Relaxed structures from a DFT study of randomly placed Y vacancies in YSi (Cmcm); 6.2 per 100 lattice sites, or 12% of the Y sites

They can include metastable forms, forms that only their symmetry keeps from distorting, and reference structures, such as a clean host or a free molecule. Many lattices were held, and may come from another functional. Learned potentials proposed many of the starting structures, and made any amorphous part.

A periodic cell (96 Si and 84 Y atoms), relaxed in PBEsol with the lattice free:
180
Lattice="-14.8252 5.2148 0.0022 -4.2317 -10.423 -11.347 -4.2355 -10.4243 11.3496" pbc="T T T"
Y -8.468 -8.993 -10.366
Si -16.931 -5.954 -10.421
Si -14.824 -9.616 -8.535
Si -10.628 -9.596 -8.535
Si -6.318 -9.63 -8.49
Y -19.007 -6.667 -8.507
Y -14.837 -6.663 -8.499
Y -10.594 -6.612 -8.546
Si -16.922 -4.392 -8.481
Y -6.365 -14.159 -6.656
Si -10.573 -11.161 -6.664
Si -6.37 -11.195 -6.643
Si -14.834 -11.121 -6.626
Y -16.939 -9 -6.581
Y -8.47 -9.007 -6.647
Y -12.702 -8.932 -6.636
Y -4.217 -8.945 -6.587
Si -16.935 -5.986 -6.595
Si -12.703 -6.002 -6.615
Si -8.464 -6.021 -6.624
Si -4.244 -5.994 -6.6
Y -14.771 -3.697 -6.579
Y -10.614 -3.717 -6.547
Y -12.685 -11.901 -4.777
Si -8.467 -14.839 -4.741
Y -8.474 -11.893 -4.733
Si -19.088 -9.649 -4.725
Si -14.792 -9.596 -4.733
Si -10.595 -9.647 -4.738
Si -6.342 -9.632 -4.733
Y -19.061 -6.684 -4.727
Y -10.574 -6.701 -4.733
Y -6.362 -6.688 -4.706
Y -14.824 -6.623 -4.678
Si -12.71 -4.489 -4.7
Si -16.898 -4.426 -4.682
Si -8.468 -4.433 -4.715
Si -4.234 -4.445 -4.698
Y -16.936 -1.429 -4.67
Y -14.849 -14.124 -2.919
Si -14.84 -11.149 -2.852
Si -10.613 -0.813 -2.881
Si -8.482 -16.427 -2.828
Y -10.583 -14.175 -2.831
Y -6.352 -14.165 -2.839
Si -19.001 -11.197 -2.844
Si -10.6 -11.229 -2.837
Si -6.367 -11.212 -2.818
Y -16.95 -8.986 -2.846
Y -12.69 -8.95 -2.831
Y -8.473 -8.978 -2.828
Y -4.264 -8.946 -2.833
Si -16.968 -5.992 -2.804
Si -12.663 -6.012 -2.837
Si -8.476 -6.029 -2.826
Si -4.232 -5.977 -2.815
Y -10.535 -3.731 -2.813
Y -6.43 -3.71 -2.778
Si -14.81 -0.656 -2.838
Si -6.362 -0.718 -2.801
Y -12.664 1.404 -2.844
Si -16.892 -14.885 -0.958
Si -12.742 -14.858 -0.952
Si -21.198 -14.841 -0.958
Si -14.805 -9.589 -0.953
Y -14.822 -6.613 -0.969
Si -12.711 -4.466 -0.958
Si -4.233 -4.431 -0.961
Y -12.787 -1.505 -0.994
Y -16.912 -1.446 -0.98
Si -10.588 0.655 -0.964
Y -10.59 -17.098 -0.927
Y -14.786 -17.026 -0.932
Si -8.441 -14.878 -0.924
Y -16.899 -11.922 -0.915
Y -12.744 -11.912 -0.945
Y -8.452 -11.915 -0.919
Y -21.175 -11.847 -0.932
Si -19.085 -9.667 -0.925
Si -10.591 -9.665 -0.941
Si -6.337 -9.632 -0.933
Y -19.085 -6.651 -0.896
Y -10.585 -6.708 -0.941
Y -6.341 -6.653 -0.911
Si -8.457 -4.522 -0.931
Si -16.951 -4.432 -0.929
Y -4.232 -1.489 -0.918
Si -14.878 0.793 -0.932
Si -6.348 0.857 -0.936
Y -14.893 3.742 -0.937
Si -16.996 -16.386 0.927
Si -12.691 -16.419 0.945
Y -19.083 -14.224 0.917
Si -19.019 -11.234 0.947
Si -14.806 -11.129 0.943
Y -16.91 -8.939 0.944
Si -16.952 -5.999 0.938
Si -4.207 -5.936 0.916
Y -10.59 -3.731 0.898
Si -14.796 -0.777 0.945
Si -10.597 -0.781 0.942
Si -6.383 -0.685 0.931
Y -12.684 1.498 0.898
Y -8.509 1.477 0.884
Y -8.455 -19.361 0.962
Si -8.478 -16.428 0.952
Y -10.597 -14.183 0.953
Si -10.603 -11.24 0.95
Si -6.358 -11.123 0.952
Y -8.51 -8.965 0.956
Y -12.688 -8.944 0.95
Si -12.701 -6.001 0.953
Si -8.463 -6.031 0.958
Y -14.79 -3.748 0.98
Y -2.121 -3.718 0.998
Si -2.158 -0.754 0.975
Y -10.593 -17.121 2.828
Si -16.908 -14.877 2.844
Si -12.754 -14.872 2.839
Si -8.449 -14.883 2.828
Y -16.894 -11.915 2.792
Y -12.733 -11.911 2.839
Y -8.451 -11.913 2.819
Y -21.167 -11.842 2.832
Si -19.088 -9.661 2.82
Si -14.809 -9.619 2.849
Si -10.59 -9.639 2.836
Si -6.331 -9.631 2.835
Y -19.085 -6.652 2.799
Y -14.833 -6.684 2.849
Y -6.317 -6.66 2.792
Si -16.961 -4.472 2.831
Si -8.44 -4.463 2.817
Si -4.232 -4.511 2.833
Y -16.948 -1.512 2.815
Y -8.493 -1.5 2.822
Si -14.825 0.794 2.843
Y -10.583 -6.622 2.87
Si -12.664 -4.463 2.857
Y -12.67 -1.493 2.875
Y -10.58 -14.181 4.722
Y -6.369 -14.157 4.734
Si -18.997 -11.153 4.74
Si -14.84 -11.191 4.729
Si -10.564 -11.213 4.726
Si -6.37 -11.214 4.732
Y -12.691 -8.958 4.726
Y -4.236 -8.983 4.748
Y -8.466 -8.944 4.715
Si -16.963 -6.021 4.735
Si -12.742 -6.025 4.738
Si -8.439 -5.983 4.697
Si -4.207 -6.036 4.714
Y -14.84 -3.738 4.74
Y -6.267 -3.711 4.666
Si -14.8 -0.771 4.743
Y -16.951 -9.005 4.751
Y -12.656 -11.886 6.606
Si -14.81 -9.653 6.631
Si -19.111 -9.64 6.626
Si -10.571 -9.618 6.634
Si -6.362 -9.61 6.623
Y -14.849 -6.724 6.609
Y -6.349 -6.668 6.591
Y -10.586 -6.636 6.59
Si -12.706 -4.536 6.629
Si -16.956 -4.44 6.636
Si -8.483 -4.431 6.565
Y -16.962 -1.48 6.632
Y -8.469 -11.908 6.674
Y -19.088 -6.707 6.666
Si -6.374 -11.151 8.534
Y -8.466 -8.922 8.515
Y -4.248 -8.948 8.514
Si -16.931 -6 8.545
Si -12.76 -6.024 8.546
Si -8.453 -5.975 8.49
Y -14.809 -3.788 8.525
Y -12.725 -9.005 8.552
Si -6.355 -9.623 10.425

A periodic cell (96 Si and 84 Y atoms), relaxed in PBEsol with the lattice free:
180
Lattice="0.0052 -0.0016 15.1263 -14.824 5.2144 -0.0057 -6.3489 -15.6312 -0.0005" pbc="T T T"
Si -14.803 -11.209 0.949
Si -6.388 -11.193 0.912
Si -10.59 -11.128 0.945
Y -12.674 -8.877 0.915
Y -8.512 -8.88 0.891
Y -4.243 -8.945 0.911
Si -12.686 -5.968 0.94
Si -4.168 -5.993 0.92
Si -8.437 -5.921 0.922
Y -6.266 -3.704 0.917
Y -2.12 -3.746 0.893
Si -6.385 -0.786 0.925
Si -2.116 -0.753 0.902
Si -14.837 -0.692 0.903
Si -10.619 -0.72 0.947
Y -12.688 1.504 0.937
Y -8.517 1.458 0.944
Si -12.675 4.446 0.947
Y -6.334 -14.154 0.961
Y -16.922 -8.924 0.959
Si -16.997 -5.992 0.95
Y -12.679 -11.905 2.808
Y -8.507 -11.888 2.816
Si -14.796 -9.679 2.833
Si -19.049 -9.612 2.841
Si -10.575 -9.586 2.824
Si -6.381 -9.617 2.8
Y -19.102 -6.662 2.824
Y -6.333 -6.671 2.789
Y -10.541 -6.603 2.799
Si -16.964 -4.463 2.803
Si -12.648 -4.498 2.8
Si -8.464 -4.442 2.814
Si -4.213 -4.415 2.817
Y -16.882 -1.507 2.782
Y -12.72 -1.53 2.766
Y -8.505 -1.488 2.814
Y -4.229 -1.4 2.785
Si -14.805 0.803 2.815
Si -6.332 0.759 2.8
Si -2.169 0.759 2.798
Y -14.838 3.752 2.82
Y -16.918 -11.875 2.858
Si -10.592 0.798 2.854
Y -6.38 -14.163 4.72
Si -14.768 -11.195 4.747
Si -10.61 -11.164 4.723
Si -6.369 -11.194 4.711
Y -12.707 -9.002 4.745
Y -16.918 -8.927 4.708
Y -8.449 -8.938 4.72
Y -4.239 -8.943 4.698
Si -16.907 -5.969 4.686
Si -12.717 -5.991 4.69
Si -8.456 -5.994 4.724
Si -4.193 -6.005 4.71
Y -14.802 -3.825 4.65
Y -6.339 -3.746 4.7
Y -2.108 -3.744 4.731
Si -14.802 -0.808 4.687
Si -10.593 -0.796 4.715
Si -6.368 -0.81 4.71
Si -2.137 -0.778 4.727
Y -12.7 1.466 4.729
Y -8.448 1.472 4.735
Si -12.715 4.425 4.72
Y -10.576 -3.753 4.755
Y -4.265 1.486 4.757
Si -8.512 -14.83 6.626
Y -16.963 -11.878 6.613
Y -8.442 -11.87 6.623
Si -19.063 -9.621 6.602
Si -14.844 -9.636 6.621
Si -10.55 -9.632 6.624
Si -6.33 -9.595 6.607
Y -19.057 -6.661 6.586
Y -14.808 -6.705 6.638
Y -10.593 -6.709 6.621
Y -6.332 -6.599 6.649
Si -12.701 -4.455 6.61
Si -4.248 -4.453 6.628
Si -16.936 -4.418 6.594
Si -8.439 -4.441 6.641
Y -16.918 -1.469 6.605
Y -12.701 -1.479 6.615
Y -8.466 -1.495 6.627
Y -4.258 -1.498 6.629
Si -6.359 0.728 6.611
Si -14.81 0.793 6.604
Si -10.56 0.798 6.627
Y -14.832 3.753 6.615
Y -6.357 -14.152 8.488
Y -10.646 -14.101 8.522
Si -14.811 -11.164 8.5
Si -10.567 -11.159 8.507
Si -6.327 -11.183 8.524
Y -12.689 -9.095 8.528
Y -16.968 -8.942 8.516
Y -8.431 -8.925 8.491
Y -4.22 -8.945 8.528
Si -12.686 -6.065 8.537
Si -16.946 -6.01 8.496
Si -8.49 -5.992 8.538
Si -4.206 -6.008 8.513
Y -14.809 -3.761 8.506
Y -10.616 -3.766 8.53
Y -2.08 -3.744 8.505
Si -14.802 -0.79 8.506
Si -10.574 -0.796 8.51
Si -6.364 -0.767 8.505
Si -2.156 -0.772 8.52
Y -12.702 1.465 8.507
Y -8.416 1.525 8.502
Si -12.716 4.434 8.516
Si -8.484 -14.857 10.41
Y -16.952 -11.88 10.392
Y -8.401 -11.86 10.436
Si -10.502 -9.725 10.423
Si -19.11 -9.646 10.428
Si -14.839 -9.643 10.387
Si -6.352 -9.61 10.421
Y -10.556 -6.751 10.449
Y -19.082 -6.698 10.413
Y -14.809 -6.708 10.41
Y -6.361 -6.64 10.418
Si -12.722 -4.453 10.443
Si -4.256 -4.462 10.396
Si -16.927 -4.435 10.411
Si -8.424 -4.422 10.401
Y -16.906 -1.468 10.375
Y -12.711 -1.479 10.417
Y -8.468 -1.494 10.393
Y -4.266 -1.502 10.359
Si -6.367 0.715 10.402
Si -14.809 0.808 10.406
Si -10.558 0.79 10.381
Y -14.846 3.818 10.439
Si -10.641 -11.261 12.273
Si -14.762 -11.191 12.266
Si -6.345 -11.115 12.284
Y -16.906 -8.964 12.29
Y -12.705 -9.019 12.275
Y -4.156 -8.939 12.324
Si -16.955 -6.032 12.296
Si -4.191 -5.998 12.285
Si -8.478 -5.895 12.311
Y -14.863 -3.708 12.334
Y -6.298 -3.7 12.348
Y -2.124 -3.749 12.304
Si -10.59 -0.804 12.292
Si -6.362 -0.769 12.318
Si -14.837 -0.718 12.318
Si -2.207 -0.748 12.311
Y -4.288 1.389 12.32
Y -12.687 1.483 12.273
Y -8.461 1.483 12.283
Si -12.676 4.423 12.285
Si -12.674 -5.982 12.352
Y -10.608 -3.819 12.369
Y -8.477 -11.887 14.133
Si -10.549 -9.719 14.129
Y -14.794 3.827 14.146
Si -8.408 -14.852 14.151
Y -16.909 -11.874 14.162
Y -12.686 -11.935 14.227
Si -19.048 -9.655 14.167
Si -14.804 -9.625 14.192
Si -6.386 -9.625 14.156
Y -19.103 -6.711 14.151
Y -6.373 -6.677 14.164
Y -14.853 -6.636 14.228
Si -16.925 -4.517 14.197
Si -12.803 -4.471 14.236
Si -4.192 -4.518 14.163
Si -8.416 -4.403 14.195
Y -12.681 -1.511 14.214
Y -8.545 -1.485 14.212
Si -6.378 0.749 14.206
Si -10.594 0.797 14.159
Si -14.798 0.85 14.17

A periodic cell (96 Si and 84 Y atoms), relaxed in PBEsol with the lattice free:
180
Lattice="0.002 10.4449 -11.3693 -0.0301 -10.3997 -11.3277 -16.9188 -0.0263 -0.0214" pbc="T T T"
Si -2.171 -0.794 -21.759
Si -14.788 -0.737 -21.807
Si -10.56 -0.722 -21.824
Si -6.358 -0.624 -21.779
Y -8.466 -1.452 -19.952
Y -16.939 -1.459 -19.91
Y -12.637 -1.494 -19.937
Y -4.293 -1.439 -19.884
Si -14.831 0.794 -19.907
Si -10.554 0.806 -19.904
Si -2.156 0.814 -19.872
Si -6.361 0.887 -19.868
Y -14.791 -3.753 -18.017
Y -10.589 -3.732 -17.967
Y -6.376 -3.698 -17.984
Y -2.161 -3.712 -17.977
Si -14.793 -0.801 -18.03
Si -10.549 -0.793 -18.017
Si -2.169 -0.78 -17.967
Si -6.391 -0.744 -17.979
Y -12.686 1.455 -18.016
Y -8.482 1.509 -17.984
Y -4.273 1.507 -17.956
Y -0.02 1.483 -17.969
Si -12.7 -4.465 -16.113
Si -16.922 -4.412 -16.1
Si -8.462 -4.42 -16.065
Si -4.31 -4.42 -16.056
Y -16.928 -1.472 -16.119
Y -12.693 -1.48 -16.124
Y -4.305 -1.447 -16.059
Si -14.795 0.79 -16.116
Si -10.577 0.782 -16.076
Si -2.155 0.801 -16.077
Si -6.405 0.891 -16.062
Y -10.6 3.731 -16.124
Y -14.803 3.773 -16.079
Y -2.141 3.762 -16.088
Si -12.744 5.905 -16.08
Si -16.878 5.964 -16.075
Y -8.449 -1.458 -16.046
Y -6.42 3.874 -16.025
Si -8.515 6.013 -16.043
Si -4.31 6.022 -16.048
Si -12.697 -6.064 -14.214
Si -8.511 -5.974 -14.199
Si -4.199 -5.93 -14.164
Si -0.032 -5.94 -14.163
Y -14.8 -3.764 -14.206
Y -10.635 -3.764 -14.2
Y -2.114 -3.79 -14.153
Si -14.81 -0.802 -14.229
Si -10.598 -0.823 -14.196
Si -2.153 -0.8 -14.203
Si -6.381 -0.617 -14.162
Y -12.671 1.46 -14.189
Y -4.269 1.521 -14.168
Y -0.016 1.473 -14.206
Si -12.635 4.397 -14.187
Si -0.024 4.412 -14.207
Si -8.616 4.524 -14.157
Si -4.237 4.452 -14.183
Y -2.13 6.67 -14.183
Y -10.742 6.763 -14.159
Y -8.546 1.558 -14.135
Si -16.866 5.947 -12.36
Y -16.904 8.909 -12.36
Y -14.784 -6.705 -12.301
Y -10.59 -6.694 -12.305
Y -6.391 -6.538 -12.314
Si -12.701 -4.471 -12.304
Si -16.906 -4.434 -12.3
Si -8.464 -4.398 -12.32
Si -4.323 -4.401 -12.296
Y -16.93 -1.499 -12.337
Y -12.724 -1.501 -12.319
Y -4.278 -1.467 -12.318
Y -8.462 -1.402 -12.282
Si -10.576 0.698 -12.3
Si -14.814 0.783 -12.331
Si -2.136 0.777 -12.314
Y -2.108 3.734 -12.312
Y -14.84 3.761 -12.344
Y -6.383 3.929 -12.292
Si -12.737 5.838 -12.326
Si -8.626 5.964 -12.306
Si -4.252 5.952 -12.288
Y -8.33 8.899 -12.343
Y -4.317 8.911 -12.331
Si -6.424 0.876 -12.242
Y -14.768 6.673 -10.457
Y -12.688 -9.033 -10.449
Y -8.466 -8.891 -10.407
Y -4.225 -8.887 -10.395
Y -0.066 -8.926 -10.395
Si -12.695 -6.046 -10.396
Si -0.053 -5.969 -10.407
Si -8.496 -5.936 -10.393
Si -4.225 -5.922 -10.401
Y -14.809 -3.771 -10.406
Y -2.138 -3.793 -10.424
Y -10.596 -3.729 -10.419
Y -6.396 -3.674 -10.361
Si -14.829 -0.804 -10.432
Si -10.626 -0.795 -10.409
Si -2.134 -0.807 -10.422
Si -6.337 -0.724 -10.398
Y -12.717 1.469 -10.448
Y -4.203 1.493 -10.399
Y -0.018 1.466 -10.432
Si -12.694 4.372 -10.44
Si -4.221 4.421 -10.413
Si -0.009 4.435 -10.419
Si -8.4 4.616 -10.41
Y -2.087 6.67 -10.44
Y -14.815 3.705 -8.555
Y -10.497 3.736 -8.64
Y -6.398 3.765 -8.579
Si -12.626 5.901 -8.585
Si -16.895 5.99 -8.554
Si -4.264 5.977 -8.551
Y -14.821 -6.705 -8.527
Y -10.586 -6.668 -8.512
Y -2.149 -6.658 -8.47
Y -6.378 -6.623 -8.49
Si -16.919 -4.445 -8.509
Si -12.692 -4.439 -8.488
Si -4.285 -4.396 -8.475
Si -8.515 -4.343 -8.464
Y -16.928 -1.499 -8.527
Y -12.737 -1.492 -8.547
Y -4.223 -1.459 -8.497
Y -8.478 -1.3 -8.496
Si -10.622 0.741 -8.541
Si -14.831 0.771 -8.539
Si -6.354 0.776 -8.496
Si -2.106 0.777 -8.525
Y -2.095 3.749 -8.518
Si -8.463 6.014 -8.521
Si -10.641 -0.704 -6.654
Si -16.901 4.405 -6.653
Si -12.649 4.359 -6.681
Si -8.466 4.507 -6.655
Si -16.934 -6.024 -6.621
Si -12.691 -6.032 -6.621
Si -8.52 -5.953 -6.595
Si -4.273 -5.974 -6.583
Y -14.785 -3.734 -6.598
Y -2.129 -3.74 -6.56
Y -6.432 -3.641 -6.559
Si -14.814 -0.763 -6.616
Si -2.106 -0.801 -6.605
Si -6.328 -0.687 -6.603
Y -12.74 1.38 -6.586
Y -4.182 1.486 -6.633
Y -0.02 1.471 -6.62
Si -4.232 4.434 -6.649
Y -10.623 -3.656 -6.517
Si -10.507 0.721 -4.764
Y -10.548 3.654 -4.778
Y -2.098 3.759 -4.76
Y -16.924 -1.518 -4.693
Y -4.236 -1.463 -4.707
Si -14.885 0.764 -4.707
Si -6.279 0.83 -4.739
Si -2.114 0.772 -4.705
Y -14.803 3.698 -4.75
Y -6.339 3.79 -4.72
Si -10.394 -0.743 -2.889
Si -6.344 -0.651 -2.851
Y -12.673 1.259 -2.874
Y -8.407 1.453 -2.881
Si -14.816 -0.755 -2.848
Si -2.144 -0.826 -2.817
Y -4.176 1.537 -2.817
Y -0.08 1.518 -2.79
Si -10.495 0.748 -0.996
Si -14.848 0.773 -0.985
Si -6.303 0.871 -0.964
Si -2.143 0.687 -0.929
